Relaxed structures: F-43m SiC(110) on I-42d ZnSnAs2(110)

4 cells of SiC(110) on 1 of ZnSnAs2(110), with [1-11] along [1-11]; the film is strained by −4.8% and −4.9% in the plane and +1.8% along its normal. The learned potential PET-MAD placed the film on the substrate, for up to three pairs of terminations. DFT then relaxed up to 6 Å on each side of the interface, with the rest of the substrate held and the rest of the film rigid, and the same atoms of each slab alone.

The interface (22 As, 48 C, 48 Si, 11 Sn and 11 Zn atoms), relaxed in r2SCAN+rVV10:
140
Lattice="7.1687 0 0 -2.3937 6.7572 0 0 0 53.76" pbc="T T F"
As 2.604 0.789 6.756
As 4.857 4.075 6.811
Sn -2.019 6.585 7.439
Zn 2.673 3.09 7.474
Zn 3.506 0.043 8.938
As 1.245 4.325 8.991
Sn -1.184 3.351 9.063
As 5.871 0.737 9.197
As 2.344 0.762 11.026
Sn 2.394 3.385 11.148
Zn -2.385 6.745 11.166
As 4.849 4.293 11.253
As 6.03 0.924 13.114
Sn 3.584 0 13.211
Zn -1.197 3.379 13.211
As 1.136 4.144 13.308
As 4.72 4.144 15.182
Sn 0 0 15.279
Zn 2.388 3.379 15.279
As 2.445 0.924 15.377
Zn 3.584 0 17.348
Sn -1.197 3.379 17.348
As 1.248 4.303 17.251
As 5.917 0.765 17.445
As 2.333 0.765 19.319
Zn 0 0 19.416
Sn 2.388 3.379 19.416
As 4.833 4.303 19.514
As 6.03 0.924 21.388
Sn 3.584 0 21.485
Zn -1.197 3.379 21.485
As 1.136 4.144 21.582
As 4.701 4.147 23.424
Zn 2.383 3.375 23.55
As 2.435 0.931 23.627
Sn 4.773 6.754 23.561
Sn -1.167 3.33 25.524
As 1.215 4.319 25.49
Zn 1.213 6.739 25.537
As 5.886 0.756 25.717
As 2.321 0.722 27.422
Sn 2.363 3.229 27.544
As 4.708 4.384 27.493
Zn 7.124 0.03 27.674
Si 2.077 0.21 29.702
C 0.265 0.274 29.703
C 5.016 1.904 29.705
Si 4.506 3.601 29.723
C 2.676 3.688 29.693
C 0.238 5.269 29.697
Si -0.452 1.838 29.998
Si 1.94 5.263 29.992
C 2.658 1.105 31.26
Si 4.468 1.15 31.277
C 0.277 2.807 31.342
Si 2.082 2.814 31.279
Si -0.308 4.523 31.277
C 5.048 4.489 31.274
Si 4.473 6.203 31.276
C 2.663 6.189 31.355
C 0.269 0.258 32.866
Si 2.084 0.296 32.859
Si -0.315 1.975 32.906
C 5.04 1.95 32.879
C 2.658 3.638 32.858
Si 4.475 3.673 32.864
C 0.258 5.329 32.877
Si 2.07 5.356 32.909
C 2.654 1.106 34.437
Si 4.468 1.142 34.444
Si 2.085 2.826 34.439
Si -0.314 4.521 34.444
C 5.042 4.484 34.439
Si 4.473 6.205 34.441
C 0.27 2.801 34.452
C 2.657 6.178 34.454
C 0.267 0.262 36.013
Si 2.082 0.294 36.013
Si -0.309 1.983 36.013
C 5.046 1.952 36.013
C 2.655 3.641 36.013
Si 4.469 3.673 36.013
C 0.264 5.33 36.013
Si 2.079 5.362 36.013
C 2.657 1.107 37.579
Si 4.471 1.139 37.579
C 0.266 2.796 37.579
Si 2.08 2.828 37.579
Si -0.31 4.517 37.579
C 5.044 4.486 37.579
C 2.653 6.175 37.579
Si 4.468 6.207 37.579
C 0.267 0.262 39.145
Si 2.082 0.294 39.145
Si -0.309 1.983 39.145
C 5.046 1.952 39.145
C 2.655 3.641 39.145
Si 4.469 3.673 39.145
C 0.264 5.33 39.145
Si 2.079 5.362 39.145
C 2.657 1.107 40.711
Si 4.471 1.139 40.711
C 0.266 2.796 40.711
Si 2.08 2.828 40.711
Si -0.31 4.517 40.711
C 5.044 4.486 40.711
C 2.653 6.175 40.711
Si 4.468 6.207 40.711
C 0.269 0.263 42.27
Si 2.084 0.296 42.28
Si -0.307 1.986 42.28
C 5.047 1.953 42.27
C 2.656 3.642 42.27
Si 4.471 3.675 42.28
C 0.265 5.331 42.27
Si 2.08 5.364 42.28
C 2.654 1.104 43.849
Si 4.469 1.136 43.823
C 0.263 2.793 43.849
Si 2.078 2.826 43.823
Si -0.312 4.515 43.823
C 5.041 4.482 43.849
C 2.651 6.172 43.849
Si 4.466 6.204 43.823
C 0.276 0.277 45.4
C 5.054 1.967 45.4
C 2.663 3.656 45.4
C 0.273 5.345 45.4
Si 2.085 0.301 45.457
Si -0.306 1.99 45.457
Si 4.473 3.68 45.457
Si 2.082 5.369 45.457
Si 4.349 0.968 46.762
Si 1.959 2.657 46.762
Si -0.432 4.346 46.762
Si 4.346 6.036 46.762
C 2.648 1.095 47.034
C 0.258 2.785 47.034
C 5.036 4.474 47.034
C 2.645 6.163 47.034

The strained slab of F-43m SiC(110) alone (48 C and 48 Si atoms), relaxed in r2SCAN+rVV10:
96
Lattice="7.1687 0 0 -2.3937 6.7572 0 0 0 30.72" pbc="T T F"
C 0.245 0.221 6.66
C 5.023 1.91 6.66
C 2.633 3.6 6.66
C 0.242 5.288 6.66
Si 1.964 0.116 6.933
Si -0.427 1.806 6.933
Si 4.351 3.495 6.933
Si 1.96 5.184 6.933
Si 4.47 1.127 8.247
Si 2.08 2.817 8.248
Si -0.311 4.506 8.247
Si 4.467 6.196 8.248
C 2.661 1.104 8.299
C 0.271 2.792 8.299
C 5.048 4.483 8.299
C 2.658 6.171 8.299
C 0.261 0.243 9.861
Si 2.076 0.276 9.885
C 5.038 1.932 9.86
Si -0.314 1.966 9.885
C 2.648 3.622 9.861
Si 4.464 3.655 9.885
C 0.257 5.311 9.86
Si 2.073 5.344 9.885
C 2.655 1.095 11.444
Si 4.47 1.128 11.435
C 0.264 2.784 11.443
Si 2.079 2.817 11.436
Si -0.312 4.506 11.436
C 5.042 4.474 11.443
C 2.651 6.163 11.444
Si 4.466 6.195 11.436
C 0.264 0.249 13.01
Si 2.079 0.28 13.011
C 5.043 1.938 13.01
Si -0.312 1.97 13.011
C 2.652 3.627 13.01
Si 4.466 3.659 13.011
C 0.261 5.316 13.01
Si 2.076 5.348 13.011
C 2.654 1.093 14.576
Si 4.468 1.125 14.576
C 0.263 2.782 14.576
Si 2.077 2.814 14.576
Si -0.313 4.504 14.576
C 5.041 4.472 14.576
C 2.65 6.161 14.576
Si 4.465 6.193 14.576
C 0.264 0.249 16.142
Si 2.079 0.28 16.142
C 5.043 1.938 16.142
Si -0.312 1.97 16.142
C 2.652 3.627 16.142
Si 4.466 3.659 16.142
C 0.261 5.316 16.142
Si 2.076 5.348 16.142
C 2.654 1.093 17.708
Si 4.468 1.125 17.708
C 0.263 2.782 17.708
Si 2.077 2.814 17.708
Si -0.313 4.504 17.708
C 5.041 4.472 17.708
C 2.65 6.161 17.708
Si 4.465 6.193 17.708
C 0.265 0.25 19.267
Si 2.081 0.283 19.277
C 5.043 1.939 19.267
Si -0.31 1.972 19.277
C 2.653 3.628 19.267
Si 4.468 3.661 19.277
C 0.262 5.317 19.267
Si 2.077 5.351 19.277
C 2.651 1.09 20.846
Si 4.466 1.123 20.82
C 0.26 2.779 20.846
Si 2.075 2.812 20.82
Si -0.315 4.501 20.82
C 5.038 4.469 20.846
C 2.648 6.158 20.846
Si 4.463 6.191 20.82
C 0.273 0.264 22.397
C 5.051 1.953 22.397
C 2.66 3.642 22.397
C 0.27 5.332 22.397
Si 2.082 0.287 22.454
Si -0.309 1.977 22.454
Si 4.47 3.666 22.454
Si 2.079 5.355 22.454
Si 4.346 0.954 23.759
Si 1.956 2.643 23.759
Si -0.435 4.333 23.759
Si 4.343 6.022 23.759
C 2.645 1.082 24.031
C 0.254 2.771 24.031
C 5.033 4.46 24.031
C 2.642 6.149 24.031
